Relaxed structures: amorphous Ge25As24Si10S41

A learned potential made each cell by melting and quenching, and set its density. DFT then relaxed only the atoms.

A cell of the glass (As20Ge20S33Si8), relaxed in r2SCAN-D3:
81
Lattice="12.8561 0 0 0 12.8561 0 0 0 12.8561" pbc="T T T"
Ge 11.781 4.761 0.144
As 7.569 5.148 0.337
As 0.453 10.093 0.575
As 3.471 12.849 0.647
Ge 10.995 2.447 0.659
Ge 0.997 12.552 0.713
S 2.036 3.854 0.76
As 8.719 3.193 1.402
As 5.51 4.335 1.558
S 2.621 7.054 1.675
S 9.193 10.357 1.844
Ge 7.326 8.86 1.951
Ge 12.475 1.232 2.204
S 12.02 5.66 2.224
As 6.575 2.241 2.353
As 8.304 6.35 2.413
Ge 1.437 8.836 2.476
Ge 1.222 4.958 2.681
S 3.285 9.863 3.278
S 8.992 0.686 3.397
S 6.21 11.447 3.391
As 9.341 4.296 3.521
As 6.253 5.613 3.602
Ge 10.77 10.187 3.686
Ge 11.108 12.69 3.68
As 0.873 2.678 3.787
S 4.174 1.236 4.025
Ge 0.019 7.956 4.418
S 1.148 12.308 4.398
As 7.183 3.484 4.467
Si 7.891 12.118 4.551
S 1.631 6.019 4.667
Si 5.141 12.463 4.934
Si 2.301 10.639 4.995
Ge 3.981 6.752 5.193
S 9.111 10.553 5.276
S 12.181 3.054 5.362
Ge 2.309 1.28 5.456
Ge 11.427 0.942 5.844
S 4.285 4.466 5.961
S 1.127 9.245 6.05
S 6.787 0.13 6.173
Ge 11.326 5.849 6.338
S 3.9 11.324 6.266
S 8.965 5.322 6.455
S 6.832 8.041 6.742
S 9.515 1.543 6.848
S 10.543 8.234 7.037
Si 8.642 7.188 7.361
S 12.3 12.813 7.662
S 3.581 7.251 7.789
Si 4.182 5.211 7.875
Si 10.402 0.525 8.492
S 11.985 5.603 8.612
Ge 5.747 7.814 8.826
S 6.083 5.194 8.973
Si 10.935 7.362 9.03
S 9.351 11.624 9.128
S 3.045 4.078 9.267
S 8.831 7.142 9.5
As 4.388 0.194 9.715
S 10.482 2.043 9.976
As 6.565 1.372 10.13
S 11.972 8.713 10.227
Si 4.662 4.665 10.568
As 5.483 11.1 10.773
Ge 9.241 11.808 11.384
S 0.23 0.097 11.459
As 3.347 1.49 11.558
As 2.076 9.594 11.644
Ge 10.943 0.762 11.737
S 4.484 6.502 11.666
As 5.459 2.823 11.862
As 1.106 4.872 11.875
As 6.965 12.654 12.039
S 10.19 5.954 12.055
Ge 2.331 7.097 12.292
Ge 11.498 7.947 12.407
S 7.447 8.685 12.513
Ge 9.534 9.569 12.531
As 4.122 10.561 12.755

A cell of the glass (As18Ge20S32Si8), relaxed in r2SCAN-D3:
78
Lattice="12.6957 0 0 0 12.6957 0 0 0 12.6957" pbc="T T T"
Ge 3.989 11.202 0.048
Ge 4.287 8.698 0.622
S 6.09 4.655 0.938
Si 1.056 4.866 0.855
Ge 5.5 2.477 1.008
S 12.294 3.367 1.071
S 7.406 1.279 1.202
Ge 1.805 10.679 1.267
S 6.322 8.13 1.402
As 0.501 7.095 1.539
S 2.597 4.433 2.215
As 3.685 1.44 2.413
As 4.871 11.968 2.369
S 11.798 0.022 2.574
As 2.931 8.901 2.645
Ge 0.939 2.811 2.915
S 9.593 5.745 2.954
Ge 12.694 10.6 2.991
Ge 6.949 0.4 3.244
Ge 11.734 6.326 3.288
S 8.494 11.328 3.498
S 6.536 3.801 3.981
Ge 10.225 0.018 4.072
S 4.815 6.654 4.124
As 4.015 10.532 4.17
S 12.461 4.488 4.409
S 9.656 2.067 4.452
Ge 2.612 7.137 4.532
As 1.798 11.491 4.636
Ge 4.426 1.727 4.919
Si 9.527 6.386 4.975
S 11.28 7.626 5.092
Si 5.265 4.924 5.219
Ge 7.449 2.05 5.409
S 7.726 7.388 5.467
S 3.444 3.809 5.601
S 10.851 11.468 5.938
As 0.2 1.632 6.01
Ge 1.381 5.101 5.984
Ge 8.536 10.469 5.966
S 9.444 4.802 6.431
As 3.177 8.464 6.588
As 1.3 10.075 6.604
As 2.433 0.895 6.776
S 7.18 12.164 6.848
Si 7.814 6.003 7.095
S 5.914 5.071 7.278
Ge 11.581 0.294 7.559
As 0.378 3.518 7.611
As 2.257 6.626 7.883
As 2.536 11.533 8.176
S 9.788 1.409 8.335
Si 8.428 12.478 8.535
As 2.42 2.604 8.661
S 8.36 7.099 8.835
As 0.402 7.879 8.887
S 9.362 10.6 8.989
Ge 0.533 12.283 9.364
As 2.285 8.87 10.149
S 7.265 0.058 10.305
S 1.198 1.534 10.257
S 10.829 4.841 10.257
S 7.608 3.93 10.363
Si 8.857 5.672 10.358
S 5.098 6.155 10.544
S 6.408 9.307 10.54
Si 7.959 10.777 10.63
Ge 12.414 6.412 10.76
S 12.213 11.251 11.047
As 1.726 5.095 11.322
S 4.774 2.545 11.533
Si 5.834 4.409 11.539
Ge 3.271 7.033 11.601
Ge 0.793 9.606 11.966
S 8.748 6.656 12.234
Ge 7.518 8.515 12.3
As 11.697 7.986 12.544
S 8.843 10.335 12.5

A cell of the glass (As20Ge20S33Si8), relaxed in r2SCAN-D3:
81
Lattice="12.8561 0 0 0 12.8561 0 0 0 12.8561" pbc="T T T"
Ge 8.06 1.498 0.14
S 3.048 11.066 0.071
Si 2.363 7.253 0.229
S 8.05 7.751 0.353
Ge 11.132 10.758 0.446
Si 3.222 4.648 0.676
S 4.24 6.558 0.929
S 11.168 4.039 1.398
S 9.101 11.028 1.372
Ge 12.31 1.867 1.662
S 1.258 8.294 1.708
Ge 1.765 10.462 1.797
Ge 2.116 1.739 1.851
S 12.598 11.467 2.021
S 7.902 2.801 2.091
Ge 5.167 10.401 2.272
S 2.79 3.772 2.583
Si 9.811 3.138 2.84
Ge 10.856 6.048 2.816
S 6.397 12.479 2.771
Ge 9.162 9.394 3.285
S 10.94 1.426 3.433
S 0.113 5.879 3.696
As 3.043 10.781 3.833
As 2.982 0.363 3.883
S 6.681 9.34 3.893
Ge 7.576 6.119 4.238
S 9.647 4.571 4.435
S 5.749 4.727 4.404
Ge 5.391 0.935 4.478
Si 7.146 11.337 4.517
S 9.216 11.279 4.723
Ge 6.922 2.941 5.109
S 11.996 9.104 5.183
Si 0.082 7.185 5.333
S 2.206 7.326 5.608
As 0.08 3.228 5.825
As 12.839 0.718 6.004
S 5.926 12.138 6.025
As 2.575 3.135 6.195
As 2.426 0.676 6.255
S 9.311 1.099 6.421
As 7.82 6.444 6.776
S 11.857 6.37 6.989
Ge 8.402 8.878 7.055
Ge 10.973 8.491 7.184
S 6.272 2.753 7.477
Ge 2.358 8.462 7.514
As 5.512 6.433 7.629
As 1.162 10.627 7.609
As 4.756 8.835 7.779
Si 8.24 2.199 7.865
Ge 10.117 12.559 8.12
As 12.761 3.502 8.332
As 12.33 1.047 8.42
S 9.449 3.87 8.492
As 2.393 3.17 8.671
As 12.416 9.393 9.083
As 1.001 7.324 9.263
Ge 8.14 7.885 9.314
As 2.796 11.507 9.281
Ge 1.733 0.891 9.445
S 8.547 0.886 9.613
As 6.117 6.642 10.054
As 4.919 8.828 10.223
Si 9.406 2.852 10.34
S 9.917 6.781 10.322
S 8.707 9.895 10.774
As 2.52 8.37 10.93
S 11.363 2.619 11.067
As 1.561 10.629 11.249
S 1.45 1.302 11.617
S 11.214 12.154 11.609
S 7.98 3.481 11.685
Si 9.574 8.216 11.817
S 4.333 3.47 12.252
Ge 3.597 1.239 12.572
Ge 10.669 1.229 12.723
S 1.371 5.433 12.676
S 11.482 8.649 12.693
Ge 7.332 9.951 12.773

A cell of the glass (As20Ge21S34Si8), relaxed in r2SCAN-D3:
83
Lattice="12.9621 0 0 0 12.9621 0 0 0 12.9621" pbc="T T T"
Ge 1.006 4.422 0.111
S 5.346 5.061 0.566
Si 8.578 11.868 1.122
S 6.697 12.897 1.205
Ge 11.265 0.596 1.276
As 8.582 3.24 1.303
Ge 3.305 4.335 1.335
Si 1.154 11.453 1.267
S 1.341 9.317 1.41
S 8.286 9.766 1.365
S 3.532 2.192 1.832
S 3.121 11.935 1.978
Ge 6.809 4.677 2.267
Ge 12.805 4.27 2.389
S 4.708 8.65 2.474
S 12.522 11.997 2.514
Si 2.981 9.916 2.64
Ge 7.741 1.314 2.65
As 10.303 4.175 2.815
S 7.677 6.7 2.791
S 9.462 12.783 2.951
S 10.964 7.675 3.081
As 0.882 6.265 3.463
S 0.389 2.398 3.614
As 3.064 5.217 3.575
Si 9.559 6.245 3.729
Ge 2.812 2.646 4.018
S 6.116 4.071 4.344
Ge 10.688 9.711 4.251
Ge 4.717 8.879 4.688
S 2.726 9.88 4.778
Ge 6.73 1.953 4.866
Ge 10.156 3.22 5.238
S 6.623 9.831 5.413
S 4.964 0.796 5.59
Ge 0.487 5.331 5.677
Ge 12.65 2.988 5.757
As 9.441 5.539 6.051
S 9.487 8.98 6.098
S 4.784 7.284 6.249
As 11.664 8.821 6.575
As 9.208 12.613 6.639
As 8.324 1.993 6.742
As 11.555 0.543 6.808
Ge 11.634 6.362 6.886
S 2.313 5.146 7.044
Si 6.075 8.708 7.178
As 0.241 11.663 7.311
Ge 1.816 2.853 7.449
Ge 4.294 1.988 7.466
S 5.559 3.895 7.578
S 5.229 10.352 8.274
S 7.468 7.65 8.423
S 2.153 9.079 8.494
As 11.671 10.214 8.636
S 10.305 3.271 8.884
S 1.297 12.843 8.949
Ge 7.325 1.246 8.959
S 12.315 6.127 9.076
As 9.136 12.569 9.136
As 11.127 1.175 9.21
As 5.002 0.589 9.372
Ge 1.773 5.782 9.393
Si 3.89 9.491 9.681
As 5.731 4.369 9.774
As 1.891 3.289 9.919
As 0.467 9.167 10.039
Si 6.83 8.227 10.406
Ge 11.224 4.583 10.584
S 4.742 7.797 10.646
Ge 1.405 11.36 10.648
As 7.483 2.908 10.747
S 7.613 10.144 10.934
As 5.044 2.389 11.062
S 3.502 10.876 11.237
As 12.955 2.903 11.357
S 7.801 7.081 11.928
S 10.83 8.714 12.039
Si 8.754 8.981 12.347
S 0.648 12.488 12.42
S 0.402 6.533 12.568
S 9.931 12.387 12.585
Ge 11.031 6.456 12.776

A cell of the glass (As18Ge19S32Si8), relaxed in r2SCAN-D3:
77
Lattice="12.6426 0 0 0 12.6426 0 0 0 12.6426" pbc="T T T"
Ge 3.646 6.538 0.201
Ge 6.725 7.029 0.307
Ge 1.491 12.363 0.272
S 5.435 5.001 0.379
As 5.891 11.515 0.586
S 12.485 7.531 0.77
S 2.156 10.209 0.835
Ge 5.1 1.122 1.12
Si 11.075 1.644 1.117
S 11.622 3.696 1.233
Ge 1.444 6.023 1.526
S 9.583 10.26 1.708
S 2.971 0.861 1.854
S 9.222 1.211 1.996
S 12.336 0.245 2.206
S 3.379 7.044 2.498
S 6.185 2.215 2.691
Ge 6.706 7.642 2.67
Ge 5.2 4.351 2.816
Ge 10.278 12.04 2.852
Ge 4.601 9.057 2.953
S 7.357 5.453 3.192
Ge 8.369 9.315 3.367
As 10.617 6.621 3.47
S 7.006 10.963 4.138
Ge 3.798 0.199 4.155
S 2.268 10.943 4.292
As 0.187 7.077 4.543
As 11.941 9.376 4.471
S 2.164 1.694 4.95
S 12.005 3.46 5.012
As 9.799 8.351 5.078
Ge 7.927 4.404 5.325
S 4.605 8.467 5.319
As 10.017 11.806 5.277
Ge 10.379 5.085 5.359
Si 3.324 10.095 5.867
As 9.031 1.315 6.008
S 5.32 2.901 5.958
As 12.141 0.034 6.182
Ge 6.462 9.905 6.212
Si 3.23 2.787 6.348
S 2.468 4.791 6.328
S 7.223 6.318 6.486
Si 0.372 4.421 6.634
Ge 12.548 10.299 6.659
As 11.904 6.468 6.808
S 4.615 11.396 6.927
S 1.895 9.167 7.199
As 10.622 1.041 7.894
As 8.353 12.604 7.933
Ge 5.392 2.815 8.219
S 3.332 1.982 8.365
S 8.707 3.805 8.387
Si 7.319 5.478 8.399
S 11.255 9.705 8.439
As 0.212 3.157 8.677
Ge 7.529 1.972 9.091
S 5.421 4.861 9.168
Ge 3.072 10.201 9.256
S 1.361 11.809 9.452
S 7.969 6.997 9.728
Si 0.031 10.22 9.898
As 1.63 4.643 9.994
As 11.792 4.861 10.132
S 1.314 8.521 10.418
As 5.033 12.178 10.996
As 5.058 2.038 11.513
As 7.529 1.961 11.545
Ge 8.233 5.63 11.511
As 7.472 12.1 11.472
S 11.236 1.388 11.641
S 1.736 3.177 11.769
Si 12.241 3.289 11.842
S 11.714 10.453 11.779
S 4.989 8.131 11.954
Si 0.683 9.163 12.416

A cell of the glass (As20Ge20S33Si8), relaxed in r2SCAN-D3:
81
Lattice="12.8561 0 0 0 12.8561 0 0 0 12.8561" pbc="T T T"
S 3.218 0.623 0.041
Ge 11.435 7.343 0.011
Si 5.276 3.718 0.144
Ge 8.933 9.761 0.06
Si 11.67 1.918 0.28
As 6.891 12.625 0.514
S 12.614 3.829 0.585
S 3.21 4.096 0.553
S 0.204 0.473 0.867
S 2.929 7.594 1.11
S 10.012 1.543 1.579
S 6.268 2.676 1.673
S 5.393 11.387 1.912
Si 3.541 12.426 1.871
Ge 11.24 12.401 1.985
As 11.517 8.395 2.272
As 9.096 8.95 2.391
S 2.213 10.806 2.357
S 8.556 5.303 2.522
Ge 6.303 4.43 3.175
S 3.139 1.1 3.309
Ge 10.622 4.49 3.304
Ge 7.421 7.236 3.326
As 9.124 11 3.743
As 12.033 6.586 3.85
Ge 3.391 10.333 4.223
S 3.225 5.656 4.411
Ge 5.595 9.096 4.439
As 10.163 1.209 5.007
Ge 6.408 2.902 5.239
S 0.484 3.819 5.158
S 1.877 8.994 5.207
As 10.985 10.294 5.204
As 7.076 10.929 5.193
Ge 3.292 12.712 5.193
S 8.571 7.09 5.384
Ge 10.738 7.848 5.504
As 7.807 0.831 5.709
As 10.171 3.575 5.706
Si 3.061 7.321 5.776
Si 2.202 4.67 6.013
S 1.241 12.553 6.162
Ge 4.45 1.772 6.322
S 5.05 7.905 6.299
S 6.68 4.313 6.998
Ge 12.242 3.163 7.12
As 10.818 0.465 7.32
S 3.133 3.311 7.341
S 1.909 6.383 7.298
As 7.744 10.331 7.41
As 10.171 10.802 7.456
Ge 8.62 3.46 7.614
Ge 8.17 7.768 7.682
As 10.852 7.833 7.937
S 3.897 10.961 8.043
Si 1.87 11.735 8.032
As 8.495 1.056 8.061
S 5.536 1.263 8.218
As 11.396 5.386 8.364
S 0.458 10.408 8.748
As 9.188 5.034 9.386
Ge 4.321 12.701 9.426
S 2.113 0.431 9.548
S 12.792 5.319 10.103
S 8.108 11.557 10.26
As 10.915 1.736 10.858
S 3.054 6.692 10.864
Ge 0.876 11.225 10.988
S 5.577 2.696 11.151
As 9.485 3.712 11.4
S 2.978 10.181 11.489
Ge 9.07 0.23 11.797
Ge 5.154 0.561 11.776
S 9.577 7.965 11.772
S 0.148 8.595 11.764
Ge 11.503 5.027 11.934
As 6.897 10.585 11.869
Si 2.264 8.3 12.039
S 10.519 11.354 12.649
S 5.894 5.766 12.737
Si 3.756 6.04 12.758
